Relaxed structures from a DFT study of these cases:
- Al on Ga's site with added H near the interface of amorphous Al2O3 on amorphous InGaZnO4
- Al on Ga's site near the interface of amorphous Al2O3 on amorphous InGaZnO4

They can include metastable forms and reference structures, such as a clean host or a free molecule. Learned potentials proposed many of the starting structures, and made any amorphous part.

A periodic cell (Al52Ga20HIn20O158Zn20, charge +1), relaxed in HSE06:
271
Lattice="11 0 0 0 11 0 0 0 25.6374" pbc="T T T"
O 0.248 9.883 0.231
Ga 8.293 3.735 0.271
O 7.596 9.444 0.253
Zn 6.902 0.226 0.521
In 2.577 3.91 0.505
Zn 3.537 0.535 0.571
O 5.691 7.215 0.7
Ga 5.676 5.289 1.029
O 8.995 5.308 1.02
In 10.972 6.102 1.085
In 3.541 7.493 1.084
O 1.388 7.698 1.106
In 9.422 9.046 1.097
O 5.855 3.174 1.167
O 3.832 5.376 1.304
O 3.359 9.786 1.469
O 3.06 2.147 1.615
O 9.012 2.643 1.579
Zn 10.934 2.819 1.633
O 0.359 0.892 1.72
Zn 1.489 9.646 1.807
O 5.807 0.258 2.172
O 0.884 4.418 2.173
O 9.783 7.468 2.49
Ga 5.861 2.04 2.555
O 8.867 10.366 2.746
O 6.375 5.525 2.809
Zn 8.512 5.773 2.865
O 4.267 7.814 3.143
Ga 10.442 0.212 3.16
In 4.483 9.96 3.22
Ga 2.903 1.902 3.41
Zn 8.823 2.785 3.49
O 0.559 9.681 3.548
O 1.242 6.68 3.722
O 7.138 1.917 3.896
O 4.639 2.576 3.875
Zn 4.978 4.622 3.933
Ga 1.361 4.814 3.93
Ga 10.901 7.904 3.912
In 6.117 7.317 4.041
O 3.048 0.206 4.099
O 9.209 4.507 4.2
O 1.732 2.904 4.346
O 10.079 1.5 4.37
Zn 2.995 7.094 4.536
In 7.628 10.917 4.511
O 3.221 5.12 4.569
O 6.026 9.439 4.593
O 7.991 6.981 4.812
Zn 1.798 10.056 5.101
Ga 5.771 2.341 5.496
O 6.153 4.166 5.467
Zn 0.07 2.636 5.613
O 10.707 7.97 5.705
O 2.951 8.627 5.659
O 0.727 4.704 5.785
In 8.136 5.055 5.827
O 5.287 6.776 5.913
O 8.974 10.188 5.904
O 6.668 0.908 6.19
In 2.71 3.859 6.222
In 8.723 8.22 6.475
In 4.827 8.7 6.541
O 4.199 2.348 6.616
Zn 0.142 6.309 6.645
O 1.064 10.51 6.874
O 1.471 2.38 7.098
O 9.79 2.28 7.206
Zn 5.625 5.34 7.238
Zn 2.763 0.848 7.322
O 9.213 6.307 7.276
In 10.042 0.149 7.424
O 6.886 8.835 7.555
O 4.267 10.512 7.6
O 7.411 4.349 7.681
O 3.841 4.673 7.875
Ga 1.076 8.909 7.891
O 1.394 7.092 7.973
In 6.393 10.947 8.026
In 8.111 2.542 8.486
Ga 4.41 2.835 8.466
O 10.258 8.985 8.461
O 4.34 7.966 8.559
O 8.369 0.3 8.748
In 0.286 2.984 8.735
Zn 3.079 6.434 8.655
O 6.058 1.947 8.76
Zn 8.424 5.553 8.932
O 3.139 1.673 9.218
O 6.042 5.947 9.291
Ga 3.872 9.613 9.295
O 2.057 9.675 9.314
O 10.924 0.983 9.436
In 6.389 8.004 9.445
O 9.503 3.942 9.503
H 0.689 6.796 9.54
O 1.629 4.027 9.906
O 5.617 9.993 9.922
Zn 1.693 0.4 10.023
O 8.271 7.186 10.147
Ga 9.889 8.113 10.061
O 4.654 3.476 10.317
O 0.21 6.82 10.404
Ga 4.878 5.269 10.553
O 3.33 6.391 10.641
In 9.353 0.37 10.717
Zn 6.03 1.99 10.734
O 7.992 1.995 10.726
Ga 2.838 2.924 10.889
O 9.722 9.424 11.357
O 2.054 1.408 11.579
In 9.222 3.389 11.562
In 1.349 5.34 11.626
O 3.477 9.324 11.708
Ga 4.249 7.506 11.993
Zn 7.481 6.518 12.06
O 5.95 8.401 12.126
Zn 5.227 10.288 12.066
O 5.443 5.933 12.164
O 5.314 1.183 12.259
O 0.009 3.76 12.278
O 2.948 4.136 12.312
O 8.049 4.75 12.457
O 10.112 1.027 12.606
Ga 0.933 1.27 12.984
Ga 9.837 8.945 13.17
Ga 2.355 9.153 13.24
O 8.332 7.817 13.319
O 0.585 8.3 13.368
Zn 4.303 4.743 13.486
O 3.205 7.378 13.467
O 0.755 5.629 13.643
Ga 5.999 1.933 13.763
O 1.58 10.767 13.832
O 7.838 2.22 13.854
Ga 6.707 8.515 13.89
O 5.874 3.755 13.974
Al 0.091 4.054 14.099
Al 7.718 4.09 14.078
O 6.37 10.279 14.118
O 0.915 2.489 14.302
Al 0.709 7.036 14.624
O 9.552 9.977 14.651
In 9.3 1.066 14.797
O 9.441 3.964 14.825
O 3.159 9.266 15.044
O 7.411 5.599 15.061
O 4.117 5.715 15.292
Al 3.647 7.541 15.307
O 5.721 7.637 15.27
O 5.335 1.447 15.439
O 10.238 7.271 15.559
Al 1.982 10.459 15.585
Al 6.222 10.943 15.738
O 3.073 3.422 15.775
O 1.994 6.82 15.762
Al 5.794 5.751 15.861
Al 1.392 2.535 16.048
O 0.688 4.29 16.012
Al 8.682 6.496 15.968
Al 2.449 5.075 16.064
Al 9.861 8.992 16.146
O 7.859 0.333 16.27
O 2.232 1.016 16.274
O 8.196 8.226 16.342
O 0.538 9.661 16.323
O 10.497 1.923 16.414
Al 4.592 2.79 16.406
Al 9.784 3.614 16.646
O 5.721 4.14 16.764
O 5.558 9.749 16.825
Al 6.536 8.217 16.965
O 8.059 2.873 17.229
O 8.927 5.201 17.182
O 3.947 7.68 17.281
O 6.607 6.398 17.41
Al 7.262 4.399 17.607
O 2.76 10.2 17.677
Al 7.897 1.219 17.788
O 2.512 5.223 17.834
Al 4.198 9.317 17.843
O 4.271 1.984 17.923
O 1.523 2.601 18.018
Al 1.026 9.613 18.031
Al 2.633 1.079 18.114
Al 2.716 6.892 18.312
O 10.16 9.12 18.421
O 10.322 3.547 18.463
O 6.476 0.585 18.634
Al 10.887 1.822 18.634
Al 1.149 4.325 18.628
O 1.369 7.985 18.552
O 9.328 0.858 18.746
O 6.754 8.512 18.731
O 0.864 0.22 18.791
O 0.122 5.777 18.861
Al 9.457 5.084 19.189
Al 7.209 6.799 19.169
Al 10.697 7.465 19.244
O 7.47 4.781 19.327
O 8.95 6.869 19.33
Al 5.104 1.551 19.455
O 4.551 9.365 19.622
Al 9.479 10.315 19.591
Al 6.376 9.999 19.779
O 3.324 0.915 19.862
O 3.455 6.753 19.92
O 1.872 4.254 20.326
O 0.455 1.927 20.413
O 5.977 2.838 20.435
O 5.951 6.413 20.372
O 8 10.196 20.47
Al 0.974 0.202 20.675
Al 4.839 7.786 20.728
Al 6.149 4.647 20.791
O 2.079 9.767 20.827
O 5.558 0.388 20.859
O 9.778 4.726 20.911
Al 3.751 10.505 20.906
Al 2.942 5.492 21.039
O 0.112 7.501 20.97
O 10.454 10.342 21.017
O 6.189 8.823 21.442
Al 1.29 3.009 21.457
O 4.364 4.599 21.641
Al 6.591 1.696 21.792
Al 0.044 5.806 21.779
Al 1.668 8.18 21.751
O 3.611 8.21 22.005
O 1.805 6.282 22.13
Al 7.6 9.635 22.097
O 8.264 2.356 22.212
O 7.196 4.865 22.296
Al 8.89 4.213 22.367
O 0.976 0.479 22.48
O 2.678 2.465 22.491
O 0.405 3.96 22.617
O 3.846 10.93 22.714
Al 10.604 10.233 22.82
Al 4.127 3.383 22.91
O 6.989 0.115 22.97
O 9.055 9.073 22.952
O 5.605 2.432 23.098
O 9.773 5.952 23.052
Al 2.443 0.847 23.263
O 0.767 8.867 23.25
Al 4.143 7.9 23.636
Al 6.591 5.757 23.705
O 5.043 6.445 23.661
Al 9.275 7.468 23.746
Al 5.341 10.813 23.66
Al 8.7 1.719 23.821
O 9.982 0.514 24.139
O 9.306 3.536 24.18
O 7.585 7.159 24.205
O 5.37 9.126 24.234
Al 0.101 3.883 24.314
O 4.051 3.466 24.683
O 2.82 8.025 24.754
O 2.101 0.508 24.912
Al 5.705 2.632 24.991
Al 1.038 8.392 24.988
O 5.177 0.805 25.133
O 7.491 1.938 25.121
O 6.68 4.603 25.099
O 1.025 5.077 25.196
O 10.275 7.649 25.201
Al 6.55 8.211 25.199
O 0.534 2.53 25.345
Al 0.405 0.707 25.477

A periodic cell (Al52Ga20HIn20O158Zn20, net moment 1 μB), relaxed in HSE06:
271
Lattice="11 0 0 0 11 0 0 0 25.6374" pbc="T T T"
O 7.593 9.429 0.219
O 0.275 9.886 0.212
Ga 8.319 3.728 0.29
In 2.588 3.914 0.476
Zn 6.92 0.191 0.63
Zn 3.526 0.527 0.63
O 5.706 7.176 0.648
Ga 5.686 5.268 1.014
In 9.433 9.047 1.041
O 5.817 3.152 1.135
O 8.999 5.306 1.053
In 10.972 6.109 1.085
In 3.562 7.484 1.056
O 1.399 7.692 1.08
O 3.841 5.368 1.252
O 3.343 9.8 1.545
O 3.053 2.169 1.626
O 9.096 2.66 1.588
Zn 0.007 2.856 1.63
O 0.384 0.919 1.724
Zn 1.469 9.62 1.812
O 0.933 4.47 2.154
O 5.841 0.197 2.346
Ga 5.81 2.045 2.535
O 9.765 7.493 2.473
O 8.842 10.497 2.511
O 6.401 5.473 2.777
Zn 8.543 5.751 2.926
O 4.289 7.721 3.05
Ga 10.411 0.233 3.121
Ga 2.848 1.978 3.431
In 4.276 9.873 3.418
Zn 8.872 2.799 3.503
O 0.494 9.696 3.519
O 1.226 6.739 3.711
O 7.177 2.008 3.755
O 4.617 2.607 3.857
Zn 5.018 4.621 3.942
Ga 1.414 4.885 3.923
Ga 10.851 7.928 3.913
In 6.1 7.254 4.02
O 2.92 0.309 4.148
In 7.391 10.886 4.14
O 1.665 3.007 4.332
O 9.351 4.473 4.271
O 10.147 1.428 4.492
Zn 3.013 7.104 4.459
O 3.262 5.151 4.556
O 5.979 9.335 4.558
O 7.982 6.87 4.772
Zn 1.688 10.084 5.123
O 3.121 8.813 5.283
Ga 5.736 2.391 5.474
O 6.217 4.176 5.458
O 8.784 10.091 5.485
Zn 0.104 2.988 5.615
O 10.634 8.054 5.699
O 0.858 4.907 5.837
O 6.669 0.916 5.934
In 8.2 4.99 5.895
O 5.246 6.771 5.923
In 2.783 4.041 6.349
In 8.606 8.213 6.376
In 9.852 0.517 6.521
In 4.837 8.689 6.529
O 4.191 2.395 6.577
Zn 0.151 6.462 6.7
O 0.837 10.626 6.793
Zn 2.777 0.99 7.084
O 9.781 2.604 7.058
O 1.506 2.53 7.153
O 4.345 10.62 7.22
Zn 5.629 5.418 7.337
O 9.237 6.359 7.31
O 6.919 8.848 7.58
In 6.502 10.988 7.744
O 7.402 4.434 7.76
O 3.962 4.574 7.986
O 1.274 7.419 8.024
Ga 0.836 9.239 8.07
O 8.524 0.455 8.202
In 8.145 2.609 8.514
Ga 4.445 2.775 8.527
O 4.363 8.373 8.639
O 6.126 1.953 8.686
In 0.266 3.045 8.791
O 10.132 9.18 8.834
Zn 8.488 5.554 8.988
Zn 2.884 7.242 8.983
Ga 3.939 10.243 9.035
O 3.38 1.242 9.081
O 5.911 6.142 9.252
O 2.119 9.821 9.29
O 9.458 3.869 9.637
H 0.612 6.8 9.551
In 6.331 8.182 9.583
O 0.024 1.171 9.65
O 5.71 10.371 9.777
O 1.674 3.952 10.019
In 9.434 -0.001 10.095
Zn 1.754 0.529 10.11
O 8.214 7.12 10.227
Ga 9.821 8.016 10.242
O 4.55 3.457 10.357
Ga 4.778 5.293 10.41
O 0.171 6.743 10.43
Zn 6.144 1.281 10.572
O 8.096 1.554 10.608
O 3.277 6.476 10.668
Ga 2.897 3.034 11.153
O 9.705 9.409 11.45
O 2.209 1.444 11.713
In 9.203 2.89 11.737
In 1.194 5.273 11.668
O 3.39 9.36 11.874
Zn 7.515 6.298 12.015
Ga 4.212 7.551 11.974
O 5.889 8.491 11.979
O 5.449 5.947 12.055
O 5.258 1.224 12.246
O 10.961 3.672 12.314
O 8.128 4.55 12.424
Zn 4.994 10.339 12.408
O 2.884 4.285 12.481
O 10.126 1.085 12.793
Ga 0.952 1.284 13.037
Ga 9.785 8.937 13.234
O 8.292 7.747 13.276
Ga 2.279 9.102 13.33
O 0.543 8.261 13.449
Zn 4.363 4.917 13.46
O 3.256 7.319 13.505
Ga 5.945 2.034 13.706
O 0.594 5.613 13.678
O 7.793 2.188 13.796
Ga 6.668 8.442 13.778
O 1.541 10.753 13.893
O 5.879 3.839 14.027
Al 0.071 3.991 14.11
Al 7.759 4.055 14.076
O 6.254 10.194 14.085
O 1.023 2.518 14.351
Al 0.656 6.985 14.693
O 9.511 9.93 14.724
In 9.31 1.053 14.796
O 9.444 3.813 14.868
O 7.475 5.568 15.063
O 3.127 9.225 15.094
O 5.737 7.594 15.232
Al 3.656 7.501 15.324
O 5.315 1.445 15.381
O 4.135 5.69 15.361
Al 1.966 10.444 15.621
O 10.226 7.239 15.67
Al 6.187 10.929 15.683
O 3.086 3.399 15.848
Al 5.835 5.675 15.837
O 1.995 6.77 15.768
Al 1.424 2.515 16.094
O 0.683 4.263 16.096
Al 2.468 5.043 16.101
Al 8.654 6.487 16.06
O 7.815 0.335 16.228
Al 9.857 8.967 16.216
O 2.264 0.989 16.314
Al 4.607 2.753 16.42
O 8.188 8.22 16.394
O 0.538 9.641 16.366
O 10.54 1.87 16.473
Al 9.819 3.564 16.679
O 5.755 4.087 16.781
O 5.548 9.738 16.8
Al 6.511 8.194 16.936
O 8.935 5.141 17.211
O 8.084 2.813 17.262
O 3.967 7.662 17.298
O 6.641 6.366 17.381
Al 7.284 4.329 17.626
O 2.771 10.171 17.721
Al 7.895 1.157 17.78
O 4.308 1.93 17.936
O 2.528 5.205 17.869
Al 4.217 9.3 17.855
Al 2.656 1.049 18.143
O 1.55 2.568 18.059
Al 1.046 9.581 18.063
Al 2.737 6.872 18.331
O 10.164 9.081 18.438
O 10.334 3.506 18.497
Al 10.893 1.777 18.619
Al 1.151 4.296 18.629
O 1.378 7.948 18.572
O 6.489 0.527 18.651
O 9.329 0.801 18.737
O 6.722 8.475 18.718
O 0.867 0.185 18.815
O 0.12 5.744 18.872
Al 9.46 5.046 19.197
Al 7.204 6.769 19.152
Al 10.698 7.427 19.25
O 7.469 4.742 19.336
O 8.945 6.836 19.323
Al 5.125 1.503 19.473
O 4.558 9.339 19.638
Al 9.489 10.279 19.607
Al 6.385 9.955 19.789
O 3.344 0.885 19.888
O 3.469 6.728 19.938
O 1.872 4.234 20.335
O 0.451 1.895 20.424
O 5.957 6.376 20.363
O 5.995 2.793 20.45
O 8.01 10.146 20.479
Al 0.977 0.18 20.692
Al 4.854 7.755 20.733
Al 6.161 4.611 20.788
O 2.079 9.745 20.834
O 5.577 0.344 20.876
O 9.774 4.7 20.921
Al 3.76 10.464 20.933
Al 2.953 5.46 21.044
O 0.111 7.47 20.977
O 10.458 10.322 21.036
O 6.208 8.777 21.445
Al 1.294 2.981 21.454
O 4.376 4.554 21.631
Al 6.609 1.649 21.806
Al 0.057 5.771 21.782
Al 1.671 8.157 21.751
O 3.622 8.217 21.997
O 1.82 6.265 22.131
Al 7.604 9.604 22.111
O 8.272 2.326 22.232
O 7.199 4.83 22.297
Al 8.891 4.183 22.376
O 0.989 0.453 22.498
O 2.685 2.437 22.482
O 0.419 3.945 22.612
O 3.864 10.915 22.74
Al 10.612 10.217 22.837
Al 4.143 3.338 22.898
O 7.002 0.085 22.985
O 9.067 9.056 22.959
O 5.608 2.364 23.111
O 9.787 5.923 23.059
O 0.776 8.846 23.246
Al 2.456 0.831 23.276
O 5.048 6.427 23.608
Al 4.161 7.891 23.621
Al 6.595 5.734 23.701
Al 9.288 7.444 23.735
Al 5.357 10.809 23.701
Al 8.706 1.7 23.849
O 9.996 0.504 24.151
O 9.317 3.52 24.186
O 7.595 7.14 24.177
O 5.382 9.107 24.221
Al 0.108 3.885 24.308
O 4.062 3.437 24.662
O 2.843 8.035 24.741
O 2.127 0.51 24.93
Al 5.715 2.598 25
Al 1.056 8.385 24.981
O 6.703 4.584 25.091
O 5.2 0.767 25.203
O 7.508 1.921 25.156
O 1.022 5.089 25.177
O 10.285 7.644 25.185
Al 6.564 8.191 25.178
O 0.568 2.535 25.329
Al 0.426 0.712 25.487

A periodic cell (Al52Ga20HIn20O158Zn20, charge -1), relaxed in HSE06:
271
Lattice="11 0 0 0 11 0 0 0 25.6374" pbc="T T T"
O 7.599 9.44 0.2
O 0.282 9.881 0.204
Ga 8.319 3.748 0.293
In 2.587 3.922 0.463
Zn 6.943 0.208 0.638
O 5.697 7.173 0.604
Zn 3.568 0.514 0.658
Ga 5.69 5.286 1.042
In 3.579 7.494 1.047
In 9.426 9.039 1.043
O 5.845 3.197 1.145
O 8.984 5.321 1.068
O 1.402 7.686 1.073
O 3.838 5.374 1.247
In 10.966 6.113 1.152
O 3.074 2.183 1.605
O 9.097 2.666 1.582
Zn 0.004 2.845 1.606
O 3.342 9.774 1.558
O 0.399 0.917 1.702
Zn 1.464 9.6 1.818
O 0.944 4.434 2.134
O 5.805 0.256 2.278
O 8.813 10.538 2.447
Ga 5.824 2.074 2.539
O 9.686 7.51 2.516
O 6.368 5.54 2.815
Zn 8.433 5.805 2.937
Ga 10.383 0.244 3.067
O 4.285 7.677 3.055
Ga 2.853 1.99 3.405
In 4.277 9.852 3.441
Zn 8.867 2.834 3.499
O 0.416 9.677 3.49
O 1.114 6.699 3.594
O 7.189 2 3.768
O 4.613 2.622 3.849
Zn 5.002 4.635 3.934
Ga 1.388 4.848 3.906
Ga 10.781 7.906 3.975
O 2.907 0.311 4.082
In 7.39 10.88 4.109
O 9.277 4.532 4.231
O 1.651 2.97 4.318
Zn 2.887 7.095 4.281
In 5.987 7.298 4.269
O 10.131 1.43 4.434
O 6.038 9.359 4.368
O 3.239 5.159 4.54
O 7.872 6.868 4.926
Zn 1.619 10.17 5.03
O 2.98 8.816 5.119
Ga 5.679 2.386 5.493
O 6.171 4.176 5.469
O 8.777 10.06 5.468
Zn 0.112 2.999 5.648
O 0.847 4.915 5.737
O 10.628 7.975 5.766
O 6.534 0.844 5.901
In 8.217 4.954 5.937
O 5.045 6.86 6.133
In 9.762 0.581 6.445
In 2.751 4.048 6.365
In 8.612 8.213 6.494
O 4.126 2.343 6.575
O 0.795 10.735 6.702
O 9.595 2.665 6.875
Zn 0.2 6.383 6.899
In 3.852 8.32 6.951
Zn 2.714 0.984 7.124
O 1.452 2.548 7.164
O 9.201 6.344 7.347
O 4.121 10.421 7.311
Zn 5.615 5.419 7.376
O 1.754 7.743 7.645
In 6.358 10.845 7.671
O 7.345 4.417 7.763
O 7.043 8.848 7.788
Ga 0.839 9.34 7.936
O 3.978 4.515 7.989
O 8.457 0.436 8.119
H 0.398 5.138 8.201
In 8.104 2.564 8.465
Ga 4.436 2.756 8.547
O 6.093 1.884 8.631
O 10.172 9.112 8.713
In 0.273 3.37 8.787
Zn 8.427 5.547 9.005
O 3.354 1.242 9.118
O 4.178 8.362 9.056
Ga 3.851 10.267 9.207
O 5.95 6.152 9.286
O 1.953 9.912 9.361
O 10.906 1.359 9.544
O 9.313 3.832 9.644
Zn 2.272 7.594 9.586
In 6.3 8.191 9.64
O 5.672 10.408 9.8
In 9.453 10.965 9.938
Zn 1.614 0.734 10.044
O 1.8 3.874 10.107
Ga 10.022 7.937 10.193
O 8.351 7.104 10.251
O 4.616 3.456 10.378
Ga 4.761 5.311 10.395
Zn 6.16 1.258 10.548
O 0.547 7.003 10.502
O 8.102 1.45 10.607
O 3.266 6.434 10.787
Ga 2.985 2.998 11.242
O 9.784 9.426 11.335
In 9.216 2.861 11.643
In 1.322 5.345 11.614
O 2.229 1.404 11.735
O 3.41 9.361 11.886
O 5.498 5.962 12.049
Zn 7.604 6.276 11.977
Ga 4.259 7.542 12.002
O 5.922 8.515 11.96
O 10.948 3.763 12.166
O 5.279 1.246 12.25
O 8.155 4.514 12.418
Zn 5.021 10.355 12.4
O 2.932 4.245 12.563
O 10.187 1.173 12.828
Ga 1.013 1.298 13.096
Ga 9.832 8.944 13.112
O 8.335 7.761 13.226
Ga 2.307 9.12 13.357
Zn 4.42 4.932 13.461
O 3.304 7.347 13.537
O 0.577 8.27 13.464
Ga 5.974 2.048 13.713
O 0.692 5.577 13.697
O 7.818 2.193 13.843
Ga 6.719 8.447 13.759
Al 0.031 3.989 13.909
O 5.918 3.85 14.048
O 1.555 10.764 13.952
Al 7.802 4.055 14.077
O 6.277 10.195 14.077
O 1.05 2.628 14.349
O 9.524 9.933 14.607
Al 0.695 6.965 14.68
In 9.339 1.058 14.794
O 9.518 3.873 14.854
O 7.511 5.574 15.056
O 3.133 9.229 15.127
O 5.785 7.611 15.222
Al 3.686 7.509 15.343
O 5.345 1.449 15.389
O 4.176 5.703 15.379
O 10.241 7.221 15.625
Al 1.976 10.437 15.686
Al 6.219 10.931 15.677
Al 5.877 5.676 15.84
O 2.019 6.768 15.782
O 3.108 3.406 15.87
Al 1.428 2.537 16.114
Al 2.521 5.056 16.134
Al 8.678 6.479 16.074
Al 9.866 8.961 16.059
O 7.858 0.294 16.23
O 2.268 1.008 16.32
O 10.562 1.877 16.423
Al 4.629 2.754 16.433
O 0.739 4.265 16.398
O 8.23 8.235 16.378
O 0.494 9.657 16.394
Al 9.879 3.573 16.679
O 5.783 4.09 16.795
O 5.565 9.752 16.797
Al 6.545 8.214 16.929
O 8.11 2.787 17.228
O 8.953 5.126 17.212
O 4.005 7.676 17.301
O 6.685 6.389 17.366
Al 7.322 4.292 17.628
O 2.752 10.162 17.697
Al 7.935 1.138 17.776
Al 4.223 9.321 17.846
O 4.324 1.918 17.941
O 2.627 5.222 17.899
O 1.561 2.535 18.113
Al 1.008 9.57 18.104
Al 2.659 1.046 18.16
Al 2.783 6.89 18.345
O 10.314 3.478 18.526
Al 1.149 4.319 18.491
O 6.519 0.526 18.649
O 1.409 7.939 18.574
O 10.217 9.073 18.572
Al 10.919 1.785 18.703
O 6.764 8.488 18.712
O 9.359 0.797 18.754
O 0.121 5.745 18.842
O 0.885 0.183 18.86
Al 7.227 6.774 19.142
Al 9.482 5.033 19.211
O 7.484 4.723 19.332
O 8.959 6.818 19.34
Al 10.716 7.418 19.27
Al 5.145 1.489 19.476
O 4.579 9.342 19.627
Al 9.511 10.287 19.655
Al 6.408 9.957 19.789
O 3.372 0.861 19.891
O 3.496 6.755 19.958
O 1.858 4.264 20.3
O 5.978 6.376 20.346
O 6.011 2.787 20.447
O 0.458 1.887 20.487
O 8.02 10.162 20.5
Al 0.988 0.174 20.739
Al 4.879 7.755 20.742
Al 6.173 4.609 20.774
O 2.078 9.736 20.842
O 5.602 0.338 20.879
O 9.796 4.693 20.937
Al 3.771 10.438 20.947
Al 2.961 5.457 21.018
O 0.136 7.444 20.992
O 10.456 10.35 21.094
Al 1.323 3.021 21.438
O 6.232 8.772 21.445
O 4.386 4.548 21.602
Al 6.623 1.65 21.806
Al 0.092 5.757 21.801
Al 1.686 8.149 21.76
O 3.647 8.271 21.993
O 1.866 6.272 22.141
Al 7.617 9.609 22.125
O 8.283 2.332 22.235
O 7.204 4.838 22.29
Al 8.891 4.191 22.379
O 1.021 0.42 22.547
O 2.7 2.442 22.471
O 0.474 3.979 22.623
O 3.884 10.932 22.743
Al 4.157 3.347 22.886
Al 10.622 10.212 22.876
O 7.017 0.093 22.995
O 9.073 9.055 22.982
O 5.624 2.38 23.106
O 9.806 5.922 23.069
Al 2.485 0.848 23.296
O 0.772 8.817 23.257
O 5.052 6.44 23.55
Al 4.17 7.906 23.615
Al 6.593 5.743 23.692
Al 9.298 7.44 23.747
Al 5.371 10.825 23.708
Al 8.718 1.711 23.854
O 10.002 0.511 24.165
O 9.331 3.53 24.18
O 7.598 7.142 24.169
O 5.389 9.119 24.219
Al 0.116 3.909 24.311
O 4.071 3.456 24.65
O 2.851 8.034 24.736
O 2.163 0.518 24.951
Al 5.726 2.625 25
Al 1.058 8.366 24.989
O 6.702 4.596 25.081
O 5.211 0.794 25.194
O 7.516 1.943 25.155
O 1.006 5.113 25.2
O 10.276 7.638 25.211
Al 6.574 8.201 25.169
O 0.588 2.542 25.308
Al 0.453 0.712 25.477
